Relaxed point defects in SnBiCuO2S (P4/nmm)

Each is one defect in a periodic cell, named by the atoms that it adds and removes. Nearby atoms may have rearranged, and its site needn't be the most stable one. Unless it was free, the lattice is the bulk crystal's, which may come from another functional.

One interstitial Cu atom (Bi16Cu17O32S16Sn16, charge +1), loosely relaxed in r2SCAN+rVV10:
97
Lattice="7.6523 7.6523 0 -7.6523 7.6523 0 0 0 13.3415" pbc="T T T"
Sn -0.935 2.889 1.171
Sn -4.747 6.683 1.163
Sn -0.928 6.692 1.188
Sn 2.885 6.68 1.174
Sn -4.749 10.536 1.161
Sn -0.934 10.518 1.182
Sn 2.891 10.534 1.166
Sn -0.936 14.335 1.172
O -0.932 0.961 2.309
O -2.852 2.877 2.31
O 0.984 2.877 2.297
O -4.757 4.785 2.328
O -0.932 4.778 2.337
O 2.895 4.779 2.331
O -6.67 6.69 2.305
O -2.849 6.692 2.32
O 0.982 6.687 2.33
O 4.8 6.692 2.311
O -4.739 8.61 2.281
O -0.932 8.607 2.334
O 2.879 8.61 2.288
O -2.851 10.525 2.319
O 0.982 10.519 2.308
O -0.936 12.436 2.325
Bi -6.636 8.614 3.509
Bi 4.773 8.611 3.524
Bi -2.851 4.811 3.592
Bi 0.99 4.798 3.601
Bi -2.835 8.612 3.605
Bi 0.97 8.603 3.607
Bi -2.859 12.401 3.591
Bi 0.985 12.396 3.57
S -4.72 6.7 5.231
S -0.935 6.7 5.204
S 2.853 6.706 5.208
S -4.74 10.53 5.202
S -0.943 10.509 5.195
S 2.858 10.517 5.216
S -0.904 2.795 5.347
S 6.691 6.762 5.327
Cu 0.264 0.812 6.342
Cu -2.872 3.254 6.444
Cu 5.58 8.638 6.399
Cu 1.005 13.84 6.366
Cu 4.738 6.355 6.494
Cu 1.052 3.071 6.626
Cu -2.837 6.723 6.646
Cu 1.002 6.749 6.639
Cu -2.889 10.463 6.638
Cu 1.003 10.472 6.637
Cu 2.855 4.762 6.709
Cu -0.892 4.89 6.705
Cu -4.835 8.584 6.695
Cu -0.941 8.61 6.702
Cu 2.994 8.605 6.705
Cu -4.746 4.756 6.787
Cu -0.974 12.237 6.752
S -2.829 4.812 8.13
S 0.979 4.826 8.132
S -2.856 8.615 8.101
S 0.979 8.615 8.099
S -2.861 12.419 8.125
S 0.959 12.411 8.127
S -6.556 8.688 8.332
S 4.67 8.613 8.366
Bi -0.941 2.884 9.711
Bi -4.778 6.718 9.722
Bi -0.934 6.718 9.741
Bi 2.884 6.703 9.743
Bi 6.707 6.708 9.704
Bi -4.766 10.537 9.743
Bi -0.942 10.51 9.744
Bi 2.892 10.526 9.734
O -0.941 0.97 10.997
O -2.856 2.887 11.016
O 0.963 2.887 11.012
O -4.771 4.802 11.026
O -0.946 4.793 11
O -6.692 6.714 10.999
O -2.854 6.713 11.006
O 0.954 6.708 11.03
O 4.81 6.701 11.009
O -4.761 8.619 11.025
O -0.943 8.611 11.027
O 2.879 8.615 11.029
O -2.838 10.524 11.034
O 0.954 10.524 11.022
O -0.941 12.453 10.982
O 2.89 4.793 11.057
Sn 0.963 0.969 12.129
Sn -2.857 4.801 12.127
Sn 0.963 4.792 12.138
Sn -2.856 8.612 12.148
Sn 0.974 8.619 12.145
Sn 4.807 8.621 12.13
Sn -2.84 12.446 12.135
Sn 0.966 12.453 12.116

One interstitial Bi atom (Bi17Cu16O32S16Sn16, charge +3), loosely relaxed in r2SCAN+rVV10:
97
Lattice="7.6523 7.6523 0 -7.6523 7.6523 0 0 0 13.3415" pbc="T T T"
Sn 2.937 2.952 1.042
Sn -1.026 2.926 1.058
Sn -4.713 6.621 1.054
Sn 6.635 6.64 1.067
Sn -0.946 6.708 1.103
Sn -0.936 10.543 1.119
Sn 2.896 6.74 1.155
Sn 2.897 10.499 1.166
O 0.962 2.918 2.134
O -4.733 8.619 2.119
O 6.683 8.608 2.147
O 0.968 14.313 2.15
O -2.845 2.867 2.307
O -4.756 4.773 2.294
O -0.956 4.797 2.259
O 2.897 4.804 2.278
O -2.857 6.684 2.261
O 0.958 6.729 2.267
O 4.805 6.711 2.303
O -0.938 8.623 2.254
O 0.965 10.513 2.287
O -2.86 10.563 2.259
O -0.943 12.445 2.291
O 2.891 8.616 2.357
Bi -6.683 8.613 3.162
Bi -2.818 8.616 3.443
Bi 0.95 4.842 3.46
Bi 0.973 12.379 3.497
Bi -2.841 4.779 3.571
Bi 4.787 4.79 3.559
Bi 0.949 8.613 3.616
Bi 4.783 8.614 3.575
S -0.953 6.718 5.19
S 2.87 6.715 5.177
S -0.936 10.537 5.189
S 2.9 10.501 5.169
S -0.952 2.919 5.282
S -4.617 6.622 5.288
S -4.592 10.667 5.276
S 6.715 6.771 5.45
Cu 1.042 3.726 6.171
Cu -3.812 8.613 6.247
Bi -6.488 8.691 6.17
Cu 1.126 13.568 6.278
Cu 0.909 6.662 6.622
Cu 4.684 6.708 6.631
Cu 2.745 8.604 6.628
Cu 0.932 10.515 6.629
Cu -2.74 6.497 6.704
Cu -1.084 8.605 6.69
Cu 4.895 10.34 6.651
Cu -2.72 10.7 6.723
Cu -0.985 12.41 6.723
Cu -1.047 4.764 6.797
Cu 3.03 12.089 6.807
Cu 2.954 5.011 6.85
Cu 6.447 8.281 7.259
S 0.885 8.6 8.076
S -2.88 4.769 8.21
S 0.939 4.83 8.165
S 4.801 4.823 8.188
S -2.852 8.628 8.248
S 4.517 8.641 8.203
S 0.96 12.36 8.174
S 0.748 0.943 8.625
Bi -1.03 2.906 9.823
Bi 2.827 2.891 9.778
Bi -4.818 6.669 9.775
Bi -0.991 6.719 9.763
Bi 2.811 6.713 9.786
Bi -0.983 10.501 9.773
Bi 2.818 10.507 9.789
Bi -1.018 14.265 9.856
O 2.82 4.78 11.041
O -2.916 6.71 11.027
O 0.916 6.71 11.049
O -4.839 8.612 11.033
O -2.925 10.518 11.024
O 2.84 12.438 11.047
O 0.904 2.896 11.069
O -0.998 4.816 11.071
O 4.719 6.677 11.082
O -0.994 8.614 11.05
O 2.83 8.604 11.075
O 6.63 8.597 11.071
O 0.927 10.51 11.06
O 4.726 10.529 11.088
O -0.993 12.386 11.117
O 0.918 14.308 11.083
Sn 0.91 0.956 12.163
Sn -2.912 4.801 12.173
Sn 0.917 4.797 12.178
Sn 4.72 4.761 12.182
Sn -2.928 8.612 12.152
Sn 0.918 8.608 12.186
Sn 4.742 8.606 12.194
Sn 0.942 12.412 12.2

One interstitial Bi atom (Bi17Cu16O32S16Sn16, charge +2, atomic moments summing to 0.8 μB), loosely relaxed in r2SCAN+rVV10:
97
Lattice="7.6523 7.6523 0 -7.6523 7.6523 0 0 0 13.3415" pbc="T T T"
Sn -0.984 2.899 1.099
Sn 2.902 2.903 1.113
Sn -4.749 6.669 1.101
Sn -0.96 6.704 1.102
Sn 2.878 6.706 1.126
Sn 6.665 6.671 1.117
Sn -0.964 10.527 1.117
Sn 2.87 10.512 1.099
O -0.961 0.96 2.243
O 0.963 2.884 2.239
O -0.941 4.793 2.242
O -2.859 6.707 2.239
O -4.774 8.615 2.241
O 4.775 10.508 2.24
O 2.859 12.418 2.23
O 0.959 14.338 2.24
O 2.877 4.791 2.283
O 0.958 6.723 2.264
O 4.787 6.698 2.287
O -0.937 8.619 2.268
O 2.856 8.608 2.286
O -2.868 10.53 2.276
O 0.954 10.5 2.261
O -0.957 12.435 2.284
Bi 0.955 0.956 3.34
Bi 0.947 4.847 3.493
Bi -2.815 8.599 3.5
Bi 4.721 8.622 3.521
Bi 0.971 12.366 3.489
Bi -2.873 4.764 3.566
Bi 4.783 4.786 3.582
Bi 0.947 8.611 3.595
S -4.636 6.559 5.147
S -1.094 3.027 5.168
S -0.921 6.726 5.173
S 2.886 6.703 5.209
S -0.965 10.521 5.208
S 2.866 10.512 5.185
S 6.636 6.637 5.269
S -4.67 10.554 5.291
Cu 0.979 3.581 6.164
Cu 6.061 8.648 6.246
Cu 0.993 13.63 6.184
Cu -3.956 8.457 6.346
Cu -2.756 6.354 6.49
Cu 0.926 6.664 6.643
Bi -6.606 8.612 6.563
Cu 0.929 10.498 6.636
Cu 4.719 6.631 6.726
Cu -1.123 8.529 6.704
Cu 2.861 8.595 6.705
Cu -2.795 10.611 6.726
Cu 4.692 10.594 6.727
Cu 2.95 4.901 6.782
Cu -1.024 12.333 6.764
Cu 2.899 12.263 6.793
Cu -0.993 4.71 6.887
S 0.979 4.78 8.13
S 0.927 8.61 8.052
S 4.793 8.635 8.145
S 0.957 12.455 8.126
S -2.893 4.815 8.192
S 4.796 4.801 8.198
S -2.857 8.669 8.272
S 0.954 0.984 8.961
Bi -0.963 2.872 9.824
Bi -4.78 6.716 9.813
Bi -0.971 6.711 9.751
Bi 2.862 6.712 9.761
Bi 6.687 6.701 9.82
Bi -4.765 10.535 9.828
Bi -0.967 10.526 9.76
Bi 2.855 10.517 9.755
O 0.95 6.709 11.011
O -0.959 8.614 11.019
O 2.86 8.613 11.021
O 0.954 10.522 11.019
O 2.866 12.422 11.048
O 0.951 2.917 11.137
O -0.965 4.81 11.066
O 2.868 4.823 11.07
O -2.859 6.702 11.064
O 4.761 6.71 11.056
O -4.741 8.623 11.145
O 6.655 8.616 11.141
O -2.847 10.542 11.078
O 4.752 10.524 11.057
O -0.955 12.435 11.07
O 0.955 14.324 11.127
Sn 0.948 8.614 12.148
Sn 0.956 0.968 12.231
Sn -2.879 4.789 12.177
Sn 0.948 4.82 12.194
Sn 4.781 4.801 12.188
Sn -2.845 8.615 12.203
Sn 4.751 8.619 12.197
Sn 0.959 12.421 12.19

One interstitial Sn atom (Bi16Cu16O32S16Sn17, charge +4), loosely relaxed in r2SCAN+rVV10:
97
Lattice="7.6523 7.6523 0 -7.6523 7.6523 0 0 0 13.3415" pbc="T T T"
Sn 2.215 2.851 0.165
Sn 2.842 10.522 1.135
Sn -0.901 6.625 1.215
Sn 6.749 6.769 1.212
Sn -1.026 10.523 1.247
Sn -1.035 2.872 1.266
Sn 2.9 6.624 1.288
Sn -4.744 6.77 1.292
O 1.109 2.848 1.998
O -4.786 4.798 2.308
O -2.786 6.636 2.348
O 4.859 6.754 2.342
O -0.91 8.553 2.317
O 2.861 8.595 2.308
O 0.957 10.524 2.302
O 4.716 10.522 2.333
O -0.906 12.501 2.318
O -0.944 1.016 2.431
O -0.934 4.72 2.431
O -6.692 6.733 2.406
O 0.954 6.67 2.412
O 2.99 4.89 2.666
O -4.643 8.508 2.666
O -2.682 10.53 2.689
Sn -4.688 10.526 2.913
Bi -2.921 4.728 3.647
Bi 1.011 8.671 3.62
Bi 4.724 8.662 3.644
Bi 1.017 12.383 3.617
Bi -2.593 8.372 3.795
Bi -2.591 12.676 3.793
Bi 0.785 5.038 3.891
Bi -6.873 8.371 3.879
S -0.998 2.868 5.235
S -4.779 6.616 5.249
S 2.858 10.522 5.194
S -0.908 6.655 5.334
S 2.87 6.776 5.253
S -0.843 10.528 5.266
S -0.906 14.39 5.327
S 2.856 2.87 5.391
Cu -2.755 10.51 6.621
Cu 4.748 10.515 6.63
Cu 0.839 2.862 6.723
Cu 2.859 4.895 6.696
Cu -2.901 6.622 6.719
Cu 4.757 6.749 6.719
Cu -4.795 8.494 6.697
Cu 2.844 8.645 6.703
Cu 1.006 10.521 6.684
Cu 2.845 12.396 6.701
Cu 0.996 14.266 6.745
Cu -1.015 4.729 6.787
Cu 0.995 6.767 6.756
Cu -0.873 8.648 6.78
Cu 6.633 8.655 6.786
Cu -0.879 12.392 6.785
S -2.842 8.585 8.018
S -2.845 12.447 8.021
S -2.915 4.742 8.129
S 0.957 4.797 8.06
S -6.697 8.583 8.059
S 4.736 8.637 8.128
S 0.988 8.638 8.175
S 0.989 12.403 8.175
Bi -4.747 10.513 9.547
Bi -1.067 2.864 9.604
Bi -4.778 6.644 9.665
Bi 6.645 6.648 9.66
Bi -1.002 6.728 9.665
Bi 2.874 6.737 9.668
Bi -0.936 10.517 9.709
Bi 2.826 10.517 9.746
O 0.937 2.862 10.739
O 2.856 4.765 10.884
O -4.797 8.615 10.885
O 6.662 8.606 10.948
O -2.885 10.518 10.932
O -0.985 4.772 10.951
O -2.883 6.691 10.962
O 0.933 6.674 10.982
O 4.765 6.692 10.962
O -0.961 8.597 10.984
O 2.832 8.59 11.025
O 0.928 10.518 11.038
O 4.757 10.517 11.012
O -0.965 12.438 10.986
O 2.835 12.447 11.025
O 0.931 14.355 10.975
Sn 0.908 0.947 11.825
Sn 0.914 4.775 11.835
Sn -2.904 4.787 12.126
Sn 4.761 4.767 12.077
Sn -2.888 8.615 12.075
Sn 4.747 8.596 12.125
Sn 0.927 8.605 12.156
Sn 0.926 12.428 12.153

One interstitial Sn atom (Bi16Cu16O32S16Sn17, charge +2), loosely relaxed in r2SCAN+rVV10:
97
Lattice="7.6523 7.6523 0 -7.6523 7.6523 0 0 0 13.3415" pbc="T T T"
Sn -0.986 2.898 1.115
Sn -4.75 6.667 1.117
Sn -0.959 6.695 1.122
Sn 2.877 6.694 1.123
Sn -4.751 10.547 1.114
Sn -0.958 10.521 1.123
Sn 2.876 10.521 1.123
Sn -0.984 14.318 1.115
O 0.956 2.883 2.24
O -4.771 8.608 2.249
O 6.682 8.608 2.239
O 0.956 14.331 2.24
O -0.956 4.79 2.279
O 2.873 4.786 2.274
O -2.862 6.697 2.271
O 0.959 6.713 2.272
O 4.78 6.693 2.275
O -0.937 8.608 2.281
O 2.861 8.608 2.284
O -2.864 10.518 2.271
O 0.96 10.503 2.271
O 4.779 10.523 2.276
O -0.957 12.427 2.279
O 2.874 12.429 2.274
Bi 0.95 0.955 3.37
Bi 0.958 4.842 3.494
Bi -2.816 8.608 3.502
Bi 4.73 8.607 3.508
Bi 0.958 12.373 3.494
Bi -2.867 4.778 3.584
Bi 4.785 4.784 3.583
Bi 0.958 8.608 3.597
S -1.077 2.975 5.24
S 6.577 6.587 5.24
S -0.952 6.697 5.203
S 2.866 6.697 5.203
S -0.952 10.519 5.203
S 2.866 10.518 5.202
S -4.674 6.607 5.264
S -4.674 10.609 5.264
Cu 0.951 3.572 6.196
Cu 6.004 8.606 6.245
Cu 0.954 13.645 6.197
Cu -4.063 8.609 6.261
Sn -6.69 8.61 6.427
Cu 0.956 6.69 6.643
Cu 0.956 10.524 6.643
Cu -2.773 6.59 6.719
Cu 4.688 6.602 6.726
Cu -1.013 8.608 6.689
Cu 2.883 8.607 6.712
Cu -2.772 10.628 6.719
Cu 4.689 10.612 6.726
Cu -1.024 4.869 6.795
Cu 2.928 4.883 6.793
Cu -1.023 12.349 6.795
Cu 2.93 12.331 6.792
S 0.959 4.779 8.142
S 0.948 8.608 8.077
S 0.959 12.437 8.142
S -2.869 4.783 8.205
S -2.863 8.607 8.186
S 4.79 8.608 8.161
S -2.869 12.433 8.205
S -6.671 8.607 8.814
Bi -0.959 2.873 9.802
Bi -4.772 6.691 9.806
Bi -0.953 6.701 9.759
Bi 2.866 6.701 9.758
Bi -4.77 10.525 9.805
Bi -0.953 10.515 9.758
Bi 2.867 10.516 9.758
Bi -0.958 14.343 9.801
O 0.954 6.703 11.025
O 4.768 6.699 11.049
O -0.953 8.608 11.029
O 2.865 8.608 11.027
O 0.955 10.512 11.023
O 0.957 2.897 11.103
O -0.953 4.797 11.058
O 2.868 4.804 11.058
O -2.853 6.693 11.061
O -4.752 8.608 11.113
O 6.672 8.607 11.104
O -2.852 10.522 11.06
O 4.767 10.516 11.05
O -0.952 12.418 11.057
O 2.867 12.412 11.058
O 0.956 14.319 11.103
Sn 0.957 0.955 12.207
Sn -2.868 4.777 12.168
Sn 0.957 4.801 12.182
Sn 4.785 4.786 12.168
Sn -2.851 8.607 12.186
Sn 0.956 8.608 12.155
Sn 4.766 8.607 12.178
Sn 0.957 12.414 12.181

One interstitial Sn atom (Bi16Cu16O32S16Sn17, charge +1, atomic moments summing to 0.7 μB), loosely relaxed in r2SCAN+rVV10:
97
Lattice="7.6523 7.6523 0 -7.6523 7.6523 0 0 0 13.3415" pbc="T T T"
Sn -0.979 2.887 1.128
Sn -4.759 6.676 1.123
Sn -0.968 6.698 1.119
Sn 2.88 6.699 1.117
Sn 6.674 6.676 1.129
Sn -4.758 10.539 1.122
Sn -0.967 10.517 1.119
Sn 2.879 10.515 1.116
O 2.861 4.793 2.248
O 2.861 12.422 2.247
O 0.961 2.882 2.26
O -0.944 4.794 2.255
O -2.865 6.707 2.259
O 0.958 6.727 2.259
O 4.779 6.704 2.263
O -4.772 8.608 2.269
O -0.939 8.608 2.282
O 2.856 8.608 2.28
O 6.687 8.608 2.268
O -2.865 10.508 2.261
O 0.958 10.489 2.258
O 4.779 10.511 2.263
O -0.945 12.421 2.256
O 0.96 14.333 2.262
Bi 0.954 0.956 3.406
Bi 0.956 4.845 3.495
Bi -2.823 8.607 3.522
Bi 4.728 8.608 3.525
Bi 0.956 12.37 3.494
Bi -2.873 4.778 3.591
Bi 4.778 4.786 3.592
Bi 0.957 8.608 3.582
S -1.076 2.995 5.187
S -4.653 6.575 5.199
S -0.96 6.706 5.197
S 2.88 6.707 5.19
S -0.961 10.511 5.196
S 2.88 10.508 5.189
S -4.654 10.641 5.201
S -1.076 14.222 5.189
Cu 0.961 3.537 6.164
Cu 0.963 13.68 6.165
Cu -4.157 8.608 6.344
Cu 6.103 8.608 6.3
Cu 0.962 6.679 6.617
Sn -6.679 8.61 6.617
Cu 0.962 10.536 6.616
Cu -2.938 2.941 6.703
Cu -2.788 6.606 6.703
Cu 4.713 6.621 6.705
Cu -1.001 8.608 6.675
Cu 2.894 8.608 6.688
Cu -2.787 10.609 6.703
Cu -1.026 4.866 6.766
Cu 2.943 4.882 6.757
Cu 2.944 12.333 6.753
Cu -1.026 12.351 6.766
S 0.956 8.608 8.047
S 0.962 4.764 8.107
S 0.963 12.451 8.106
S -2.868 4.778 8.188
S 4.785 4.784 8.189
S -2.843 8.607 8.183
S 4.781 8.608 8.153
S 0.955 0.957 8.981
Bi -0.964 6.697 9.749
Bi 2.87 6.697 9.748
Bi -0.963 10.518 9.749
Bi 2.87 10.519 9.748
Bi -0.959 2.857 9.818
Bi -4.783 6.709 9.818
Bi 6.692 6.706 9.818
Bi -4.783 10.506 9.819
O 0.953 6.698 11.006
O -0.955 8.607 11.012
O 2.862 8.608 11.008
O 0.955 10.518 11.005
O 0.953 2.911 11.135
O -0.96 4.799 11.064
O 2.868 4.799 11.059
O -2.847 6.696 11.063
O 4.755 6.699 11.06
O -2.847 10.518 11.063
O 4.755 10.516 11.06
O -0.96 12.417 11.064
O 2.868 12.415 11.059
O 0.953 14.303 11.135
O -4.738 8.607 11.159
O 6.644 8.607 11.154
Sn 0.952 8.608 12.141
Sn 0.951 0.955 12.228
Sn -2.873 4.78 12.185
Sn 0.953 4.81 12.197
Sn 4.779 4.782 12.185
Sn -2.842 8.607 12.212
Sn 4.744 8.607 12.208
Sn 0.953 12.405 12.197

O in place of one Cu atom (Bi16Cu15O33S16Sn16, charge -1), loosely relaxed in r2SCAN+rVV10:
96
Lattice="7.6523 7.6523 0 -7.6523 7.6523 0 0 0 13.3415" pbc="T T T"
Sn -0.918 2.887 1.233
Sn 2.892 2.89 1.222
Sn -4.779 6.713 1.221
Sn -0.963 6.722 1.21
Sn 2.918 6.72 1.204
Sn -0.946 10.534 1.233
Sn 2.896 10.519 1.206
Sn -0.911 14.357 1.237
O -2.847 2.87 2.322
O -0.937 4.818 2.331
O 2.911 4.828 2.336
O -2.879 6.714 2.336
O 0.978 6.733 2.3
O 4.83 6.728 2.335
O -4.773 8.629 2.349
O 0.977 10.505 2.331
O 2.875 12.422 2.321
O -0.897 0.977 2.369
O 0.993 2.901 2.37
O -6.664 6.71 2.395
O -0.958 8.618 2.361
O 2.901 8.614 2.353
O -2.86 10.545 2.356
O -0.922 12.441 2.352
Bi -2.872 4.815 3.637
Bi 0.982 4.833 3.607
Bi 0.964 8.613 3.618
Bi 4.809 8.636 3.616
Bi 0.997 12.424 3.638
Bi 4.785 4.785 3.651
Bi -6.645 8.622 3.68
Bi -2.879 8.623 3.669
S -4.664 10.602 5.147
S -1.006 2.959 5.152
S -4.738 6.657 5.206
S -0.951 6.723 5.211
S 2.897 6.712 5.23
S -0.939 10.522 5.228
S 2.881 10.505 5.209
S 6.758 6.791 5.352
Cu 1.033 3.051 6.297
Cu 1.044 13.995 6.464
Cu -1.026 1.138 6.622
Cu -2.88 2.896 6.64
Cu 0.968 6.694 6.634
Cu 4.807 6.712 6.643
Cu -2.916 6.762 6.642
Cu 0.971 10.429 6.635
Cu 2.918 4.824 6.702
Cu -0.992 4.863 6.663
Cu -1.003 8.604 6.702
Cu 2.889 8.603 6.704
Cu -2.899 10.46 6.665
Cu -0.973 12.376 6.682
Cu 2.926 12.364 6.711
S 0.866 1.505 8
S 0.952 4.74 8.029
S -2.846 4.79 8.097
S -2.891 8.605 8.122
S 0.96 8.553 8.094
S 4.787 8.632 8.111
S 0.984 12.26 8.124
S -2.838 12.437 8.093
O -6.555 7.518 8.23
Bi 2.853 2.881 9.639
Bi -4.796 6.664 9.634
Bi -0.966 2.898 9.715
Bi -0.991 6.708 9.733
Bi 2.892 6.694 9.722
Bi -0.965 10.467 9.69
Bi 2.884 10.501 9.739
Bi -0.888 14.296 9.651
O -0.901 0.944 10.925
O -4.832 8.607 10.889
O 0.959 2.915 10.997
O 2.884 4.812 11
O -2.88 6.701 11.016
O 0.96 6.701 10.973
O 4.821 6.688 10.963
O -0.965 8.588 11.026
O 2.893 8.569 11.022
O -2.873 10.512 10.983
O 0.964 10.469 10.999
O -0.934 12.406 10.966
O 2.872 12.398 11.013
O 0.969 14.302 10.989
O -0.968 4.822 11.054
O 4.773 10.507 11.063
Sn 0.966 4.798 12.124
Sn -6.682 8.605 12.075
Sn -2.917 8.61 12.098
Sn 0.961 8.584 12.139
Sn 4.833 8.579 12.11
Sn -2.846 12.428 12.092
Sn 0.961 12.407 12.118
Sn -2.884 4.792 12.154

O in place of one Cu atom (Bi16Cu15O33S16Sn16, charge -3), loosely relaxed in r2SCAN+rVV10:
96
Lattice="7.6523 7.6523 0 -7.6523 7.6523 0 0 0 13.3415" pbc="T T T"
Sn -0.866 2.832 1.22
Sn -4.719 6.689 1.244
Sn -0.885 6.663 1.208
Sn 2.941 6.686 1.193
Sn -4.724 10.483 1.249
Sn -0.883 10.514 1.208
Sn 2.934 10.504 1.203
Sn -0.875 14.351 1.209
O -2.818 2.819 2.276
O 1.037 2.902 2.329
O -4.711 4.739 2.316
O -0.856 4.762 2.3
O 2.949 4.796 2.305
O -6.623 6.626 2.311
O -2.772 6.659 2.318
O 1.032 6.689 2.328
O 4.835 6.713 2.27
O -0.872 8.584 2.329
O 2.906 8.589 2.329
O 6.714 8.59 2.306
O -2.77 10.521 2.314
O 1.021 10.488 2.339
O -0.856 12.42 2.283
O -4.646 8.583 2.374
Bi 1.023 4.766 3.617
Bi 1.032 8.584 3.634
Bi 4.868 8.607 3.583
Bi -2.82 12.408 3.638
Bi 1.032 12.44 3.612
Bi -2.807 4.781 3.685
Bi -2.778 8.572 3.658
Bi -6.57 8.586 3.831
S -4.561 6.496 4.959
S -4.537 10.717 4.982
S -0.927 2.841 5.209
S -0.894 6.655 5.219
S 2.928 10.503 5.248
S -0.919 14.341 5.231
S 2.922 6.681 5.271
S -0.895 10.505 5.273
O -6.161 8.616 6.046
Cu -2.834 2.926 6.623
Cu 0.99 6.651 6.644
Cu 4.826 6.668 6.645
Cu -4.361 8.149 6.637
Cu -2.898 10.409 6.616
Cu 1.041 10.566 6.633
Cu 2.872 4.674 6.678
Cu -1.017 4.839 6.696
Cu -0.995 8.515 6.667
Cu 2.91 8.623 6.688
Cu 6.639 8.652 6.714
Cu -0.96 12.433 6.698
Cu 1.071 2.751 6.818
Cu -4.712 5.151 6.781
Cu -6.765 6.837 6.897
S 0.956 4.653 8.04
S -2.862 4.728 8.127
S -2.853 8.603 8.142
S 0.966 8.586 8.056
S 4.806 8.575 8.149
S -2.86 12.39 8.087
S 0.994 12.487 8.053
S 0.763 0.91 8.634
Bi -0.999 6.654 9.645
Bi -0.966 2.806 9.736
Bi -4.838 6.713 9.713
Bi 2.884 6.658 9.698
Bi -4.82 10.447 9.708
Bi -0.971 10.525 9.7
Bi 2.909 10.532 9.683
Bi 6.693 6.722 9.772
O 0.962 6.667 10.943
O -0.954 8.588 10.931
O 2.868 8.586 10.946
O 0.968 10.509 10.949
O 2.859 4.735 10.985
O -0.965 4.796 11.017
O -2.858 6.687 10.974
O -2.866 10.486 10.981
O 4.735 10.504 11.049
O 2.873 12.418 10.999
O 0.93 2.862 11.056
O 4.714 6.656 11.063
O -4.777 8.587 11.071
O 6.615 8.577 11.131
O -0.966 12.362 11.06
O 0.932 14.292 11.089
Sn -2.871 4.78 12.141
Sn 0.946 4.784 12.132
Sn -2.842 8.582 12.127
Sn 0.957 8.583 12.061
Sn 0.937 0.937 12.184
Sn 4.714 8.587 12.186
Sn -2.894 12.386 12.153
Sn 0.96 12.376 12.158

O in place of one Cu atom (Bi16Cu15O33S16Sn16, charge -2, atomic moments summing to 0.9 μB), loosely relaxed in r2SCAN+rVV10:
96
Lattice="7.6523 7.6523 0 -7.6523 7.6523 0 0 0 13.3415" pbc="T T T"
Sn -0.865 2.834 1.215
Sn -4.724 6.677 1.249
Sn -0.891 6.674 1.209
Sn 2.928 6.695 1.205
Sn -0.916 10.517 1.226
Sn 2.926 10.504 1.203
Sn -0.894 14.339 1.217
Sn -4.729 10.488 1.258
O -2.808 2.819 2.27
O 1.034 2.886 2.348
O -4.714 4.732 2.33
O -0.85 4.764 2.29
O 2.931 4.801 2.32
O -2.78 6.658 2.332
O 1.021 6.708 2.331
O 4.823 6.707 2.304
O -0.903 8.591 2.348
O 2.908 8.602 2.343
O 6.719 8.583 2.308
O 1.002 10.494 2.328
O -0.894 12.421 2.314
O 1.015 14.279 2.326
O -4.678 8.573 2.39
O -2.81 10.519 2.358
Bi 1.018 4.776 3.626
Bi 1.021 8.585 3.645
Bi 4.859 8.609 3.593
Bi 1.016 12.416 3.62
Bi -2.786 4.764 3.668
Bi -2.787 8.556 3.67
Bi -2.835 12.427 3.653
Bi -6.602 8.561 3.757
S -4.553 6.414 4.959
S 3.025 3.097 5.098
S -0.885 6.674 5.206
S -0.937 14.34 5.237
S -0.879 2.831 5.267
S 2.9 6.72 5.264
S -0.911 10.508 5.273
S 2.925 10.51 5.253
O -6.021 8.463 6.007
Cu -2.823 2.92 6.621
Cu 4.81 6.673 6.644
Cu -4.221 7.951 6.578
Cu -2.888 10.408 6.619
Cu 1.029 10.562 6.637
Cu 1.189 2.551 6.73
Cu 2.903 4.752 6.716
Cu -1.059 4.868 6.676
Cu -4.708 4.967 6.724
Cu 0.976 6.635 6.706
Cu -0.995 8.508 6.68
Cu 2.896 8.629 6.699
Cu 6.635 8.595 6.719
Cu -0.973 12.409 6.696
Cu -6.698 6.72 6.806
S 0.942 4.605 7.98
S -2.867 4.734 8.147
S -2.854 8.622 8.141
S 0.956 8.6 8.067
S -2.845 12.429 8.114
S 0.982 12.486 8.068
S 4.779 8.604 8.151
S 0.746 1.036 8.517
Bi -0.964 2.838 9.745
Bi -4.813 6.711 9.692
Bi -0.992 6.664 9.663
Bi 2.887 6.68 9.702
Bi 6.671 6.732 9.746
Bi -4.811 10.487 9.726
Bi -0.957 10.537 9.702
Bi 2.921 10.541 9.692
O 0.962 6.68 10.949
O -0.956 8.596 10.937
O -4.786 4.797 10.991
O -0.966 4.819 11.046
O 2.871 4.767 11.005
O -2.872 6.702 10.965
O 4.748 6.681 11.038
O -4.78 8.61 11.045
O 2.868 8.591 10.963
O -2.854 10.509 10.989
O 0.96 10.525 10.964
O -0.96 12.414 11.02
O 0.935 14.342 11.032
O 0.942 2.89 11.064
O 6.633 8.605 11.103
O 4.722 10.521 11.072
Sn -2.878 4.801 12.148
Sn 0.95 4.807 12.145
Sn -2.849 8.598 12.121
Sn 0.954 8.597 12.074
Sn -2.879 12.413 12.147
Sn 0.957 12.417 12.132
Sn 0.946 0.953 12.17
Sn 4.733 8.605 12.18
